Relaxed structures: Fddd Sc2Te3(001) on P-4m2 AlInAs2(100) [zincblende (110)]

1 cell of Sc2Te3(001) on 2 of AlInAs2(100), with [1-10] along [011]; the film is strained by +0.9% and +0.2% in the plane and −0.1% along its normal. The learned potential PET-MAD placed the film on the substrate, for up to three pairs of terminations. DFT then relaxed up to 6 Å on each side of the interface, with the rest of the substrate held and the rest of the film rigid, and the same atoms of each slab alone.

The interface (12 Al, 24 As, 12 In, 16 Sc and 24 Te atoms), relaxed in r2SCAN+rVV10:
88
Lattice="4.1398 5.8982 0 -4.1398 5.8982 0 0 0 61.44" pbc="T T F"
As -2.072 4.077 6.884
As 2.068 4.077 6.884
In -0.002 5.458 7.538
In -0.002 11.357 7.538
As 0.001 1.599 9.13
Al -2.068 2.947 9.065
As 0.001 7.498 9.13
Al -2.068 8.846 9.065
As -2.066 4.267 11.187
As 2.074 4.267 11.187
In 0.004 5.884 11.225
In 0.004 11.782 11.225
As 0 1.601 13.271
Al -2.07 2.949 13.271
Al 2.07 2.949 13.271
As 0 7.499 13.271
In 0 0 15.341
As -2.07 4.297 15.341
As 2.07 4.297 15.341
In 0 5.898 15.341
As 0 1.601 17.41
Al -2.07 2.949 17.41
Al 2.07 2.949 17.41
As 0 7.499 17.41
In 0 0 19.48
As -2.07 4.297 19.48
As 2.07 4.297 19.48
In 0 5.898 19.48
As 0 1.601 21.55
Al -2.07 2.949 21.55
Al 2.07 2.949 21.55
As 0 7.499 21.55
In 0 0 23.62
As -2.07 4.297 23.62
As 2.07 4.297 23.62
In 0 5.898 23.62
Al 2.067 8.846 25.65
As -0.021 1.582 25.719
As 0.015 7.481 25.719
Al -2.073 8.816 25.677
As -2.074 4.45 27.603
As 2.064 4.217 27.772
In 0.079 5.924 27.848
In 4.052 5.922 27.847
Al 2.065 8.85 29.466
Al -2.078 8.653 29.763
As -0.101 1.518 30
As 0.088 7.421 30
Te -2.075 4.304 31.882
Te 2.056 4.304 31.939
Sc 2.062 7.19 31.973
Sc -0.035 4.195 33.95
Te 0.024 1.279 33.985
Te -0.044 7.153 33.983
Sc 0.014 10.093 33.958
Te -2.076 4.202 36.002
Te 2.065 4.242 35.984
Sc 2.057 7.164 35.973
Te -0.026 1.262 38.065
Te -0.012 7.183 38.065
Sc -0.016 10.119 38.089
Te -2.066 4.226 40.116
Te 2.038 4.216 40.117
Sc -2.087 7.171 40.125
Sc 2.05 7.169 40.112
Sc -0.014 10.121 42.145
Te -0.014 1.259 42.173
Te -0.025 7.186 42.173
Te -2.097 4.239 44.242
Te 2.061 4.206 44.244
Sc -2.085 7.17 44.268
Te -0.033 1.268 46.297
Sc -0.019 4.219 46.3
Te 0.005 7.173 46.295
Sc -0.016 10.12 46.294
Te 2.043 4.21 48.349
Sc -2.086 7.168 48.323
Te -2.081 4.232 48.351
Te -0.003 1.308 50.429
Sc -0.016 4.222 50.359
Te -0.03 7.138 50.427
Te -2.206 4.211 52.339
Te 2.176 4.235 52.337
Sc -2.088 7.173 52.545
Sc 2.055 7.175 52.547
Sc -0.016 4.229 54.037
Te -0.025 1.463 54.584
Te -0.008 6.988 54.585

The strained slab of Fddd Sc2Te3(001) alone (16 Sc and 24 Te atoms), relaxed in r2SCAN+rVV10:
40
Lattice="4.1398 5.8982 0 -4.1398 5.8982 0 0 0 35.84" pbc="T T F"
Te -2.083 4.031 6.541
Te 2.043 4.422 6.541
Sc 2.05 7.175 7.048
Sc -0.02 4.226 8.576
Sc -0.02 10.124 8.586
Te 0.092 1.288 8.768
Te -0.133 7.163 8.767
Te -2.104 4.197 10.694
Te 2.063 4.256 10.694
Sc 2.049 7.175 10.765
Te -0.03 1.267 12.778
Te -0.016 7.187 12.778
Sc -0.02 10.123 12.802
Te -2.07 4.23 14.828
Te 2.034 4.22 14.829
Sc -2.091 7.175 14.838
Sc 2.046 7.173 14.825
Te -0.018 1.263 16.885
Te -0.028 7.191 16.886
Sc -0.018 10.125 16.857
Te -2.101 4.243 18.954
Te 2.057 4.21 18.957
Sc -2.088 7.175 18.98
Te -0.037 1.272 21.009
Sc -0.023 4.223 21.013
Te 0.002 7.178 21.008
Sc -0.02 10.124 21.006
Sc -2.09 7.172 23.036
Te -2.085 4.236 23.064
Te 2.039 4.214 23.062
Te -0.007 1.312 25.142
Sc -0.02 4.226 25.072
Te -0.034 7.142 25.14
Te 2.172 4.239 27.05
Te -2.209 4.215 27.052
Sc -2.091 7.177 27.258
Sc 2.051 7.179 27.259
Sc -0.02 4.233 28.749
Te -0.028 1.467 29.296
Te -0.012 6.992 29.298

The interface (12 Al, 24 As, 12 In, 16 Sc and 24 Te atoms), relaxed in r2SCAN+rVV10:
88
Lattice="4.1398 5.8982 0 -4.1398 5.8982 0 0 0 61.44" pbc="T T F"
As -0.004 1.471 6.772
As -0.004 7.369 6.772
Al -2.074 8.454 7.515
Al 2.066 8.454 7.515
In 0.002 0.035 9.004
In 0.002 5.933 9.004
As -2.07 4.321 9.182
As 2.07 4.321 9.182
As 0 1.577 11.169
As 0 7.475 11.169
Al -2.07 8.831 11.224
Al 2.07 8.831 11.224
In 0 0 13.267
As -2.07 4.297 13.267
As 2.07 4.297 13.267
In 0 5.898 13.267
As 0 1.601 15.337
Al -2.07 2.949 15.337
Al 2.07 2.949 15.337
As 0 7.499 15.337
In 0 0 17.407
As -2.07 4.297 17.407
As 2.07 4.297 17.407
In 0 5.898 17.407
As 0 1.601 19.477
Al -2.07 2.949 19.477
Al 2.07 2.949 19.477
As 0 7.499 19.477
In 0 0 21.547
As -2.07 4.297 21.547
As 2.07 4.297 21.547
In 0 5.898 21.547
As 0 1.601 23.617
Al -2.07 2.949 23.617
Al 2.07 2.949 23.617
As 0 7.499 23.617
As -2.049 4.282 25.697
As 2.048 4.282 25.697
In 0 5.901 25.658
In -0.001 11.767 25.681
As -0.001 7.64 27.642
As -0.003 1.482 27.814
Al -1.984 2.954 27.798
Al 1.981 2.952 27.798
In 0 5.817 29.406
In -0.004 11.482 29.764
As -1.965 4.138 29.94
As 1.96 4.133 29.941
Sc -0.005 4.132 32.031
Te -0.009 1.253 32.122
Te -0.003 7.117 32.053
Te -2.098 4.078 34.056
Te 2.086 4.098 34.058
Sc -2.052 7.009 34.105
Sc 2.038 7.009 34.093
Te -0.006 1.166 36.126
Sc -0.009 4.086 36.087
Te 0.004 7.021 36.145
Te -2.078 4.104 38.181
Te 2.048 4.082 38.181
Sc -2.082 7.04 38.205
Te -0.028 1.137 40.233
Sc -0.016 4.091 40.228
Te 0.008 7.045 40.231
Sc -0.014 9.99 40.241
Te -2.091 4.108 42.289
Te 2.06 4.078 42.289
Sc -2.081 7.043 42.261
Te -0.005 1.127 44.36
Te -0.023 7.059 44.357
Sc -0.011 9.99 44.384
Te -2.061 4.095 46.411
Te 2.04 4.087 46.413
Sc -2.082 7.041 46.41
Sc 2.055 7.038 46.416
Sc -0.012 9.987 48.439
Te -0.023 1.131 48.465
Te -0.008 7.052 48.467
Te -2.096 4.059 50.543
Te 2.071 4.128 50.545
Sc 2.058 7.042 50.475
Te 0.11 1.156 52.453
Te -0.132 7.031 52.455
Sc -0.011 4.096 52.663
Sc -0.014 9.992 52.661
Sc 2.057 7.048 54.153
Te -2.074 3.909 54.701
Te 2.049 4.283 54.7
